Relaxed surfaces of HgMg2As2 (Ibca)

Miller indices refer to the conventional cell with roughly a = 12.5 Å, b = 12.5 Å, c = 12.5 Å. A slab's termination, or an adsorbate's site, needn't be the most stable one. Unless it was free, the lattice is the bulk crystal's, which may come from another functional.

A (110) slab (32 As, 16 Hg and 32 Mg atoms), relaxed in r2SCAN with the first 40 atoms held:
80
Lattice="10.8399 0 0 -3.7099 10.1853 0 0 0 30.3926" pbc="T T F"
Hg 9.913 2.47 11.6
Mg 2.783 0.19 11.815
Mg 6.338 4.989 11.815
As 5.42 0 12.021
As -1.855 5.093 12.021
As 5.405 7.599 11.951
As 1.725 2.586 12.09
Mg 0.792 5.197 12.226
Mg 4.347 9.995 12.226
Hg -2.783 7.715 12.441
Mg 0.96 8.754 14.129
As 8.951 1.322 14.154
Hg 3.055 3.629 14.196
As 5.628 4.166 14.241
Mg 4.402 6.645 14.191
As -1.647 9.259 14.241
Hg 6.004 1.565 14.285
Mg 8.376 3.863 14.29
As 1.818 6.316 14.327
Mg 0.696 1.35 14.352
Hg -2.709 7.664 16.04
Mg 0.703 4.958 16.255
Mg 4.541 10.16 16.256
As 1.769 10.144 16.391
As 1.784 2.545 16.461
As 8.929 5.132 16.531
As 5.349 7.638 16.461
Mg 2.865 0.133 16.666
Mg 6.157 5.115 16.666
Hg 2.567 7.612 16.881
Mg 6.032 1.227 18.632
Hg 8.405 3.525 18.637
Mg 2.872 3.74 18.569
As -1.959 8.96 18.594
As 8.781 0.924 18.681
Hg 0.514 1.461 18.725
As 1.506 6.017 18.681
Mg 6.296 8.631 18.73
As 5.457 3.768 18.767
Mg -1.101 6.522 18.792
As -1.81 5.173 7.258
As 1.853 2.518 7.444
As 5.557 7.631 7.392
As 1.518 10.068 7.459
Hg 4.445 2.451 7.586
Mg 0.678 4.746 7.63
Mg 3.994 9.584 7.722
Mg 2.606 0.126 7.933
Mg 6.586 5.373 7.974
Hg 9.018 2.924 8.359
Hg 3.774 6.627 8.898
As 8.78 0.822 9.731
As 5.378 3.867 9.689
Mg -1.295 6.283 9.655
Mg 6.427 8.651 9.697
Mg 2.716 3.543 9.833
As 1.47 6.007 9.796
Hg 1.095 8.67 9.752
Mg 6.144 1.349 9.877
As -1.809 8.837 9.874
Mg 2.756 0.019 20.671
As 1.989 2.526 20.762
Hg 2.592 7.188 20.793
As 1.668 10.055 20.846
Mg 6.318 4.971 20.874
As 5.317 7.474 20.911
As -1.728 4.91 20.966
Mg 8.032 0.049 21.119
Mg 0.879 4.818 21.243
Hg -1.911 7.198 22.016
Hg 5.18 2.074 22.159
Mg 0.488 1.429 22.497
Hg 6.493 8.889 22.752
Mg 8.225 3.322 22.867
Mg 0.821 8.611 22.89
Mg 4.217 6.002 22.981
As -1.684 9.411 23.229
As 1.719 6.272 23.25
As 8.981 0.975 23.411
As 5.858 4.115 23.433

A (100) slab (32 As, 16 Hg and 32 Mg atoms), relaxed in r2SCAN with the first 48 atoms held:
80
Lattice="12.4329 0 0 0 12.5616 0 0 0 29.3577" pbc="T T F"
As 6.216 0.122 11.54
As 3.108 3.14 11.54
As 9.325 3.14 11.54
As 0 6.159 11.54
As 6.216 6.403 11.54
As 3.108 9.421 11.54
As 9.325 9.421 11.54
As 0 12.439 11.54
Mg 10.928 1.504 12.885
Mg 4.711 4.777 12.885
Mg 1.505 7.785 12.885
Mg 7.722 11.057 12.885
Mg 4.465 1.39 12.999
Mg 10.681 4.891 12.999
Mg 7.968 7.671 12.999
Mg 1.752 11.171 12.999
Hg 7.708 1.836 13.438
Hg 1.492 4.444 13.438
Hg 4.725 8.117 13.438
Hg 10.941 10.725 13.438
As 9.325 0 14.58
As 3.108 6.281 14.58
As 5.792 3.14 14.679
As 12.009 3.14 14.679
As 0.424 9.421 14.679
As 6.641 9.421 14.679
As 3.108 0 14.778
As 9.325 6.281 14.778
Hg 1.492 1.836 15.92
Hg 7.708 4.444 15.92
Hg 10.941 8.117 15.92
Hg 4.725 10.725 15.92
Mg 10.681 1.39 16.359
Mg 4.465 4.891 16.359
Mg 1.752 7.671 16.359
Mg 7.968 11.171 16.359
Mg 4.711 1.504 16.472
Mg 10.928 4.777 16.472
Mg 7.722 7.785 16.472
Mg 1.505 11.057 16.472
As 0 0.122 17.818
As 3.108 3.14 17.818
As 9.325 3.14 17.818
As 6.216 6.159 17.818
As 0 6.403 17.818
As 3.108 9.421 17.818
As 9.325 9.421 17.818
As 6.216 12.439 17.818
Hg 4.967 4.731 7.926
Hg 1.25 7.83 7.926
As 6.84 3.113 8.2
As 11.81 9.449 8.2
As 3.108 0 8.311
As 3.108 6.281 8.484
Hg 4.876 1.694 9.208
Hg 1.341 10.867 9.208
Mg 1.855 1.218 10.34
Mg 7.753 1.638 10.257
Mg 1.848 4.984 10.293
Mg 4.369 7.577 10.293
Mg 10.896 10.923 10.257
Mg 4.361 11.344 10.34
Mg 7.48 4.573 10.4
Mg 11.17 7.989 10.4
Mg 8.072 1.218 19.017
Mg 1.263 4.573 18.957
Mg 4.953 7.989 18.957
Mg 10.578 11.344 19.017
Mg 1.537 1.638 19.1
Mg 8.064 4.984 19.065
Mg 10.585 7.577 19.065
Mg 4.68 10.923 19.1
Hg 11.092 1.694 20.15
Hg 7.557 10.867 20.15
As 9.325 6.281 20.874
As 9.325 0 21.047
As 0.623 3.113 21.158
As 5.593 9.449 21.158
Hg 11.183 4.731 21.431
Hg 7.466 7.83 21.431

A (110) slab (32 As, 16 Hg and 32 Mg atoms), relaxed in r2SCAN with the first 43 atoms held:
80
Lattice="10.8399 0 0 -3.7099 10.1853 0 0 0 31.8656" pbc="T T F"
Hg 2.634 7.565 11.385
Mg 6.345 5.285 11.6
Mg -0.94 10.084 11.6
As 1.836 2.509 11.736
As 5.417 0.002 11.806
As 8.982 5.095 11.806
As 5.287 7.681 11.876
Mg 8.063 0.106 12.011
Mg 0.779 4.905 12.011
Hg 4.489 2.625 12.226
Mg 8.231 3.664 13.914
As 1.673 6.417 13.939
Mg 0.834 1.555 13.977
As 5.624 4.169 14.026
Hg 6.616 8.724 13.981
As -1.651 9.261 14.026
As 9.089 1.225 14.112
Mg 4.258 6.445 14.137
Hg -1.275 6.66 14.07
Mg 1.098 8.958 14.075
Hg 4.563 2.574 15.825
Mg 0.973 5.07 16.041
Mg 4.265 10.053 16.04
As 1.781 2.548 16.246
As -1.799 5.054 16.176
As 5.346 7.64 16.246
As 5.361 0.041 16.316
Mg 2.589 0.025 16.451
Mg 6.427 5.228 16.451
Hg 9.839 2.522 16.666
As 5.312 3.87 18.379
Mg -1.246 6.322 18.417
Hg 1.126 8.62 18.422
Mg 6.434 8.835 18.354
As 8.777 0.926 18.466
Mg 2.728 3.54 18.515
As 1.502 6.019 18.466
Hg 4.075 6.556 18.51
Mg 6.17 1.431 18.577
As -1.821 8.863 18.552
Hg 9.913 2.47 20.265
Mg 2.783 0.19 20.48
Mg 6.338 4.989 20.481
As 5.567 0.05 7.14
As 1.983 2.526 7.285
As 8.826 5.394 7.401
As 5.139 7.674 7.369
Mg 4.379 10.071 7.405
Mg 0.319 4.401 7.595
Mg 3.082 0.201 7.748
Mg 6.275 5.486 7.904
Hg 2.444 7.878 8.082
Hg 8.447 3.413 8.967
Hg 0.555 1.479 9.203
Mg 6.013 1.188 9.478
Mg 2.909 3.697 9.465
As 1.475 5.989 9.542
Mg 6.317 8.613 9.544
As -1.945 9.02 9.475
As 8.844 0.981 9.674
As 5.502 3.763 9.667
Mg -1.207 6.556 9.666
As 8.964 5.097 20.616
As 5.512 7.649 20.584
As 1.748 2.553 20.714
As 1.85 10.089 20.728
Mg 0.747 5.251 20.949
Mg 4.499 10.065 20.958
Hg -2.657 7.694 21.296
Hg 5.666 2.096 21.991
Hg 3.074 3.931 22.453
Mg 4.123 6.616 22.451
Mg 0.841 8.42 22.459
Mg 0.596 1.004 22.657
As 8.974 1.438 22.847
Mg 8.359 3.909 22.907
As -1.52 9.226 23.016
As 5.638 4.366 23.087
As 1.73 6.18 23.229
Hg -1.582 6.192 24.201

A (001) slab (32 As, 16 Hg and 32 Mg atoms), relaxed in r2SCAN with the first 28 atoms held:
80
Lattice="12.5556 0 0 0 12.5616 0 0 0 26.5063" pbc="T T F"
As 0.099 0 11.773
As 6.377 0 11.773
As 3.139 3.14 11.773
As 9.417 3.14 11.773
As 6.179 6.281 11.773
As 12.457 6.281 11.773
As 3.139 9.421 11.773
As 9.417 9.421 11.773
Mg 4.598 1.39 13.13
Mg 7.958 4.891 13.13
Mg 1.68 7.671 13.13
Mg 10.876 11.171 13.13
Mg 8.071 1.504 13.376
Hg 1.241 1.836 13.39
Hg 11.315 4.444 13.39
Mg 4.484 4.777 13.376
Mg 10.762 7.785 13.376
Hg 5.037 8.117 13.39
Hg 7.519 10.725 13.39
Mg 1.793 11.057 13.376
As 6.278 3.14 14.458
As 0 9.421 14.458
As 3.139 0.122 14.882
As 9.417 6.159 14.882
As 3.139 6.403 14.882
As 9.417 12.439 14.882
As 0 3.14 15.306
As 6.278 9.421 15.306
Hg 11.152 1.512 7.299
Hg 1.403 4.768 7.299
Hg 7.681 7.793 7.299
Hg 4.874 11.049 7.299
As 6.278 3.14 8.249
As 0 9.421 8.249
As 3.286 0.154 8.661
As 9.27 6.127 8.661
As 2.992 6.435 8.661
As 9.564 12.407 8.661
As 0 3.14 8.923
As 6.278 9.421 8.923
Hg 7.735 1.441 9.586
Hg 4.821 4.839 9.586
Hg 11.099 7.722 9.586
Hg 1.457 11.12 9.586
Mg 4.812 1.813 9.998
Mg 7.744 4.468 9.998
Mg 1.466 8.094 9.998
Mg 11.09 10.749 9.998
Mg 1.626 1.559 10.206
Mg 10.929 4.722 10.206
Mg 4.651 7.84 10.206
Mg 7.904 11.002 10.206
Mg 10.866 1.417 10.432
Mg 1.689 4.864 10.432
Mg 7.967 7.698 10.432
Mg 4.589 11.145 10.432
Mg 10.997 1.326 16.486
Mg 7.698 1.627 16.462
Mg 4.858 4.654 16.462
Mg 1.559 4.955 16.486
Mg 7.836 7.607 16.486
Mg 11.136 7.908 16.462
Mg 1.42 10.935 16.462
Mg 4.719 11.235 16.486
Mg 1.861 1.63 16.656
Mg 10.695 4.651 16.656
Mg 4.417 7.911 16.656
Mg 8.139 10.931 16.656
Hg 4.799 1.674 17.835
Hg 7.756 4.607 17.835
Hg 1.479 7.955 17.835
Hg 11.077 10.888 17.835
As 0.217 0.134 18.095
As 9.457 2.8 18.104
As 3.099 3.481 18.104
As 12.338 6.147 18.095
As 6.06 6.415 18.095
As 9.377 9.081 18.104
As 3.179 9.761 18.104
As 6.495 12.428 18.095

A (010) slab (32 As, 16 Hg and 32 Mg atoms), relaxed in r2SCAN with the first 28 atoms held:
80
Lattice="12.4329 0 0 0 12.5556 0 0 0 26.8816" pbc="T T F"
As 5.792 0 11.804
As 12.009 0 11.804
As 3.108 3.139 11.804
As 9.325 3.139 11.804
As 0.424 6.278 11.804
As 6.641 6.278 11.804
As 3.108 9.417 11.804
As 9.325 9.417 11.804
Hg 1.492 1.241 13.109
Hg 10.941 5.037 13.109
Hg 4.725 7.519 13.109
Hg 7.708 11.315 13.109
Mg 4.711 1.793 13.441
Mg 7.722 4.484 13.441
Mg 1.505 8.071 13.441
Mg 10.928 10.762 13.441
Mg 10.681 1.68 13.555
Mg 1.752 4.598 13.555
Mg 7.968 7.958 13.555
Mg 4.465 10.876 13.555
As 0 3.139 14.823
As 6.216 9.417 14.823
As 3.108 0.099 14.945
As 9.325 6.179 14.945
As 3.108 6.377 14.945
As 9.325 12.457 14.945
As 6.216 3.139 15.067
As 0 9.417 15.067
Mg 4.717 4.822 7.562
Mg 1.5 11.099 7.562
As 6.244 3.127 8.581
As 9.393 6.21 8.59
As 12.406 9.405 8.581
As 9.256 12.488 8.59
As 0.051 3.074 8.665
As 6.165 9.352 8.665
As 3.066 0.035 8.757
As 3.151 6.313 8.757
Mg 10.786 1.57 9.907
Mg 7.863 7.848 9.907
Mg 4.617 1.709 10.014
Mg 1.627 4.603 10.011
Mg 7.906 4.584 9.977
Mg 10.947 4.609 9.954
Mg 1.6 7.986 10.014
Mg 4.589 10.881 10.011
Mg 7.702 10.887 9.954
Mg 10.743 10.862 9.977
Mg 1.426 1.55 10.136
Mg 4.791 7.828 10.136
Hg 7.796 1.224 10.3
Hg 10.853 7.502 10.3
Hg 4.877 4.764 10.409
Hg 1.339 11.042 10.409
Mg 8.086 1.738 16.332
Mg 4.355 4.546 16.338
Mg 10.564 8.016 16.332
Mg 1.862 10.823 16.338
Hg 5.084 0.846 16.414
Hg 7.357 5.423 16.421
Hg 1.132 7.124 16.414
Hg 11.292 11.701 16.421
Mg 1.62 1.719 16.686
Mg 10.816 4.562 16.684
Mg 4.596 7.997 16.686
Mg 7.834 10.84 16.684
As 3.422 3.008 18.221
As 9.009 3.274 18.222
As 2.795 9.286 18.221
As 9.641 9.552 18.222
As 6.574 0.144 18.372
As 5.859 6.138 18.369
As 12.075 6.422 18.372
As 0.358 12.416 18.369
Hg 10.774 1.48 18.52
Mg 6.215 3.128 18.521
Hg 1.662 4.806 18.529
Hg 7.875 7.758 18.52
Mg 0.001 9.406 18.521
Hg 4.555 11.084 18.529

A (101) slab (32 As, 16 Hg and 32 Mg atoms), relaxed in r2SCAN with the first 40 atoms held:
80
Lattice="10.8399 0 0 -3.5616 10.2381 0 0 0 30.3572" pbc="T T F"
Hg -1.197 6.304 11.577
Mg 6.505 9.083 11.634
Mg 4.335 6.47 11.73
As 5.364 3.893 11.783
As 8.951 1.193 11.853
As 1.751 6.312 11.853
As -1.722 8.93 11.922
Mg 1.05 8.805 11.976
Mg 6.367 1.474 12.071
Hg 2.712 3.525 12.128
As 5.702 7.506 13.76
Hg 2.638 0.378 13.875
Mg 9.81 2.578 13.869
Mg 6.422 4.846 13.999
As 5.42 0 14.061
As -1.781 5.119 14.061
Mg 0.856 5.392 14.124
Hg 4.64 9.861 14.248
Mg -2.531 7.66 14.254
As 1.576 2.732 14.363
Hg 4.566 6.713 15.994
Mg 6.228 1.433 16.147
Mg 0.911 8.764 16.052
As 9 1.308 16.2
As 5.528 3.926 16.27
As 1.914 6.346 16.34
As -1.673 9.045 16.27
Mg 2.943 3.768 16.393
Mg 0.774 1.156 16.488
Hg 8.476 3.934 16.546
As 2.137 10.04 18.177
Hg 0.584 5.038 18.292
Mg -2.699 7.78 18.286
Mg 4.885 10.234 18.416
As 1.855 2.534 18.479
Mg 6.103 5.073 18.541
As 5.494 7.653 18.479
Hg 3.126 0.031 18.665
Mg 2.848 7.527 18.671
As 8.851 5.267 18.78
As 8.861 0.999 6.993
As 1.665 6.43 7.13
As 5.465 4.067 7.269
As -1.747 9.313 7.305
Mg 7.843 3.32 7.629
Mg -0.84 6.995 7.708
Hg 0.432 1.465 7.792
Mg 4.122 6.158 7.82
Mg 6.645 8.962 7.838
Hg 1.782 8.578 8.394
Hg 7.821 0.522 9.333
Mg 4.522 2.79 9.295
As -1.614 5.014 9.278
Mg 1.22 5.254 9.462
Hg 6.486 5.306 9.51
As 1.879 2.675 9.623
As 5.245 7.785 9.632
Mg -1.096 10.231 9.648
As 5.18 0.296 9.98
Mg -0.654 2.792 10.28
Hg 6.056 0.944 20.523
Mg 0.808 1.236 20.539
Mg 2.865 3.834 20.599
As -1.857 8.912 20.582
As 9.053 1.252 20.704
As 1.838 6.211 20.668
As 5.548 3.753 20.785
Mg 8.303 3.753 20.904
Mg -0.698 6.56 20.914
Hg 6.233 8.348 21.007
Mg 2.862 7.7 22.4
Mg -0.541 10.026 22.453
Hg 6.498 5.53 22.637
As 2.124 2.227 22.704
Mg 4.636 10.23 22.744
Mg 4.693 2.433 22.816
Hg 0.003 3.596 22.964
As 2.003 10.217 23.041
As -1.711 5.428 23.05
As 5.288 7.758 23.382

A (011) slab (32 As, 16 Hg and 32 Mg atoms), relaxed in r2SCAN with the first 40 atoms held:
80
Lattice="10.8399 0 0 3.5685 10.2357 0 0 0 30.3525" pbc="T T F"
As 9.193 6.531 11.578
Hg 4.075 1.373 11.737
Mg 4.541 8.727 11.798
Mg 9.594 1.175 11.894
As 5.405 3.718 11.88
As 12.609 8.836 11.88
Mg 9.995 9.162 11.866
Hg 8.057 4.202 12.022
Mg 11.8 6.182 11.961
As 1.502 1.067 12.181
Mg 4.402 5.188 13.822
Hg 8.131 7.299 13.857
As 8.881 10.159 14.003
Mg 6.338 2.303 14.077
As 8.985 2.533 14.089
Mg 11.632 2.762 14.101
As 5.349 7.65 14.089
As 1.818 5.142 14.175
Hg 13.407 8.002 14.32
Mg 6.296 10.113 14.356
As 5.628 3.998 15.997
Hg 9.913 0.864 16.155
Mg 9.739 9.118 16.217
As 1.725 1.347 16.298
Mg 8.376 3.89 16.284
Mg 11.543 6.139 16.312
As 8.929 6.465 16.298
Hg 3.055 3.692 16.441
Mg 6.157 6.574 16.379
As 12.346 8.77 16.599
Mg 6.352 10.152 18.24
Hg 6.004 2.743 18.275
As 8.951 2.509 18.421
As 5.42 0 18.507
Mg 11.536 2.694 18.495
As 1.784 5.118 18.507
Mg 2.872 7.541 18.519
As 5.457 7.727 18.593
Hg 8.405 7.493 18.739
Mg 8.057 0.084 18.774
As 12.819 8.95 7.002
As 9.157 6.285 7.245
As 1.503 1.448 7.276
Hg 6.826 5.378 7.51
As 5.013 3.59 7.621
Mg 2.444 3.912 7.578
Mg 9.669 1.128 7.829
Hg 10.355 8.569 7.751
Mg 4.524 9.143 7.854
Mg 3.997 1.187 7.953
Mg 9.97 4.976 9.353
Hg 13.1 7.853 9.397
Mg 7.933 7.665 9.502
As 5.345 7.53 9.607
As 8.975 10.157 9.632
Mg 6.388 2.411 9.653
As 12.568 5.065 9.718
As 8.978 2.592 9.755
Mg 4.391 5.097 9.822
Hg 1.227 2.19 9.85
As 2.253 1.528 20.372
Mg 8.148 3.798 20.612
As 5.446 4.042 20.578
Mg 2.829 4.182 20.747
As 12.922 9.015 20.719
Mg 6.083 6.536 20.818
Mg 4.667 0.447 20.89
Hg 11.513 6.709 20.921
As 8.841 6.411 21.153
Hg 5.2 9.515 21.537
Hg 11.013 2.018 21.792
Mg 8.033 0.264 22.347
Hg 5.542 2.5 22.578
Mg 3.025 7.337 22.572
Mg 10.212 4.831 22.84
Mg 7.92 8.146 22.911
As 8.888 2.643 22.957
As 1.852 5.136 22.954
As 5.461 7.6 23.179
As 5.67 0.063 23.317

A (112) slab (32 As, 16 Hg and 32 Mg atoms), relaxed in r2SCAN with the first 30 atoms held:
80
Lattice="10.8399 0 0 -0.0069 17.7605 0 0 0 24.8471" pbc="T T F"
As 1.722 8.811 11.232
Hg 4.559 13.742 11.246
Hg 4.485 17.341 11.195
As 1.84 0.071 11.312
As 1.781 4.441 11.272
Hg 9.909 9.301 11.348
Hg 9.835 12.901 11.298
As 1.777 13.321 11.272
Hg 6 6.616 12.253
Mg 0.83 15.59 12.265
Hg 0.51 2.176 12.355
Mg 6.167 10.989 12.387
Mg 0.693 6.549 12.467
As 8.948 6.747 12.495
Mg 6.029 2.27 12.589
As 9.086 15.454 12.594
As 8.777 2.22 12.892
As 8.774 11.101 12.892
Mg 2.78 9.086 13.628
Mg 2.862 4.235 13.684
Mg 8.06 17.555 13.714
As 5.42 0 13.818
Mg 8.248 4.645 13.842
As 5.417 8.88 13.818
Mg 2.585 13.115 13.794
As 5.358 13.25 13.778
Mg 2.773 0.205 13.922
As 5.476 4.51 13.858
Mg 8.053 8.675 14.008
Mg 7.971 13.526 13.952
As 1.788 15.629 7.333
Mg 9.782 2.135 7.546
As 1.54 10.944 7.514
As 1.478 2.405 7.573
Mg 9.843 11.071 7.946
Hg 10.106 15.654 7.884
Mg 1.062 13.322 8.32
As 8.73 4.418 8.369
Mg 0.976 0.095 8.633
As 8.853 0.048 8.706
As 9.018 8.754 8.74
Mg 6.349 0.252 8.848
Mg 0.766 8.915 8.809
As 8.982 13.354 8.768
Mg 6.469 13.085 8.98
Mg 0.432 4.193 9.077
Mg 6.209 4.341 9.068
Mg 6.558 9.156 9.319
As 5.465 15.511 9.404
As 5.554 6.777 9.658
Mg 2.71 15.524 9.715
Mg 2.739 2.337 9.865
Mg 8.456 6.527 9.945
Mg 2.606 11.061 9.93
As 5.287 2.213 10.039
As 5.202 11.163 9.989
Mg 8.102 15.689 10.233
Hg 3.076 6.59 10.351
Hg 8.583 2.852 10.462
As 2.083 15.535 14.745
As 2.162 6.729 14.751
Mg 10.386 11.841 14.785
Mg 4.667 15.522 14.761
As 1.675 2.319 14.864
Hg 4.505 11.078 15.055
As 1.894 10.984 15.297
Mg 4.705 6.873 15.51
Mg 10.089 1.984 15.728
Hg 0.399 5.153 15.713
Hg 0.53 8.59 15.762
Hg 0.125 14.642 15.997
Hg 6.776 1.665 16.174
As 8.615 17.674 16.304
As 9.024 4.289 16.426
Hg 5.747 4.327 16.524
As 8.938 8.558 16.526
As 8.781 13.478 16.486
Hg 8.86 11.003 17.028
Mg 7.937 6.345 17.474
As 5.423 6.331 18.009
